Relaxed surfaces of Ti3Al4Ag2 (I4/mmm)

Miller indices refer to the conventional cell with roughly a = 2.8 Å, c = 37.0 Å. A slab's termination, or an adsorbate's site, needn't be the most stable one. Unless it was free, the lattice is the bulk crystal's, which may come from another functional.

A (001) slab (2 Ag, 4 Al and 3 Ti atoms), relaxed in r2SCAN:
9
Lattice="2.8637 0 0 0 2.8637 0 0 0 30.326" pbc="T T F"
Ag 0 0 7.407
Al 1.432 1.432 9.261
Ti 0 0 11.198
Al 1.432 1.432 13.193
Ti 0 0 15.163
Al 1.432 1.432 17.133
Ti 0 0 19.128
Al 1.432 1.432 21.065
Ag 0 0 22.919

A (001) slab with F added as an adsorbate (10 Ag, 20 Al, 1 F and 15 Ti atoms), relaxed in r2SCAN with the first 25 atoms held:
46
Lattice="2.8637 5.7274 0 -5.7274 2.8637 0 0 0 30.326" pbc="T T F"
Ag 0 0 6.157
Ag -2.864 2.864 6.157
Ag 0 2.864 6.157
Ag -2.864 5.727 6.157
Ag 0 5.727 6.157
Al -1.432 1.432 8.011
Al -4.296 4.296 8.011
Al -1.432 4.296 8.011
Al 1.432 4.296 8.011
Al -1.432 7.159 8.011
Ti 0 0 9.948
Ti -2.864 2.864 9.948
Ti 0 2.864 9.948
Ti -2.864 5.727 9.948
Ti 0 5.727 9.948
Al -1.432 1.432 11.943
Al -4.296 4.296 11.943
Al -1.432 4.296 11.943
Al 1.432 4.296 11.943
Al -1.432 7.159 11.943
Ti 0 0 13.913
Ti -2.864 2.864 13.913
Ti 0 2.864 13.913
Ti -2.864 5.727 13.913
Ti 0 5.727 13.913
Al -1.432 1.432 15.883
Al -4.295 4.299 15.884
Al -1.436 4.296 15.884
Al 1.436 4.295 15.884
Al -1.432 7.156 15.884
Ti -5.719 2.862 17.873
Ti -2.872 2.865 17.873
Ti 0.002 2.872 17.873
Ti -2.864 5.727 17.914
Ti -0.002 5.719 17.873
Al -1.432 1.432 19.747
Al -4.299 4.284 19.836
Al -1.42 4.292 19.836
Al 1.42 4.299 19.836
Al -1.429 7.171 19.836
Ag -2.875 2.895 21.707
Ag 0.031 2.875 21.707
Ag -2.864 5.727 21.665
Ag -0.031 5.716 21.707
Ag -2.852 8.56 21.707
F -1.432 1.432 23.041

A (001) slab with F added as an adsorbate (10 Ag, 20 Al, 1 F and 15 Ti atoms), relaxed in r2SCAN with the first 25 atoms held:
46
Lattice="2.8637 5.7274 0 -5.7274 2.8637 0 0 0 30.326" pbc="T T F"
Ag 0 0 6.157
Ag -2.864 2.864 6.157
Ag 0 2.864 6.157
Ag -2.864 5.727 6.157
Ag 0 5.727 6.157
Al -1.432 1.432 8.011
Al -4.296 4.296 8.011
Al -1.432 4.296 8.011
Al 1.432 4.296 8.011
Al -1.432 7.159 8.011
Ti 0 0 9.948
Ti -2.864 2.864 9.948
Ti 0 2.864 9.948
Ti -2.864 5.727 9.948
Ti 0 5.727 9.948
Al -1.432 1.432 11.943
Al -4.296 4.296 11.943
Al -1.432 4.296 11.943
Al 1.432 4.296 11.943
Al -1.432 7.159 11.943
Ti 0 0 13.913
Ti -2.864 2.864 13.913
Ti 0 2.864 13.913
Ti -2.864 5.727 13.913
Ti 0 5.727 13.913
Al -1.433 1.431 15.878
Al -4.295 4.297 15.878
Al -1.432 4.298 15.88
Al 1.432 4.296 15.88
Al -1.432 7.157 15.88
Ti -0.001 0.003 17.866
Ti -2.864 2.864 17.853
Ti 0.001 2.861 17.866
Ti -2.864 5.736 17.879
Ti 0 5.719 17.879
Al -1.432 1.432 19.792
Al -4.296 4.296 19.792
Al -1.421 4.272 19.821
Al 1.432 4.296 19.85
Al -1.443 7.182 19.821
Ag -2.864 2.864 21.648
Ag 0.008 2.948 21.745
Ag -2.849 5.689 21.653
Ag -0.014 5.766 21.653
Ag -2.872 8.507 21.745
F 0 1.432 23.338

A (001) slab with F added as an adsorbate (10 Ag, 20 Al, 1 F and 15 Ti atoms), relaxed in r2SCAN with the first 25 atoms held:
46
Lattice="2.8637 5.7274 0 -5.7274 2.8637 0 0 0 30.326" pbc="T T F"
Ag 0 0 6.157
Ag -2.864 2.864 6.157
Ag 0 2.864 6.157
Ag -2.864 5.727 6.157
Ag 0 5.727 6.157
Al -1.432 1.432 8.011
Al -4.296 4.296 8.011
Al -1.432 4.296 8.011
Al 1.432 4.296 8.011
Al -1.432 7.159 8.011
Ti 0 0 9.948
Ti -2.864 2.864 9.948
Ti 0 2.864 9.948
Ti -2.864 5.727 9.948
Ti 0 5.727 9.948
Al -1.432 1.432 11.943
Al -4.296 4.296 11.943
Al -1.432 4.296 11.943
Al 1.432 4.296 11.943
Al -1.432 7.159 11.943
Ti 0 0 13.913
Ti -2.864 2.864 13.913
Ti 0 2.864 13.913
Ti -2.864 5.727 13.913
Ti 0 5.727 13.913
Al -1.43 1.43 15.882
Al -4.297 4.294 15.882
Al -1.432 4.296 15.88
Al 1.433 4.297 15.882
Al -1.434 7.161 15.882
Ti 0 0 17.889
Ti -2.867 2.864 17.871
Ti 0 2.86 17.871
Ti -2.863 5.731 17.871
Ti 0.004 5.727 17.871
Al -1.442 1.435 19.818
Al -4.292 4.305 19.818
Al -1.432 4.296 19.82
Al 1.428 4.286 19.818
Al -1.422 7.156 19.818
Ag 0 0 21.627
Ag -2.857 2.863 21.688
Ag 0.001 2.871 21.688
Ag -2.864 5.72 21.688
Ag -0.007 5.728 21.688
F 0 0 23.675
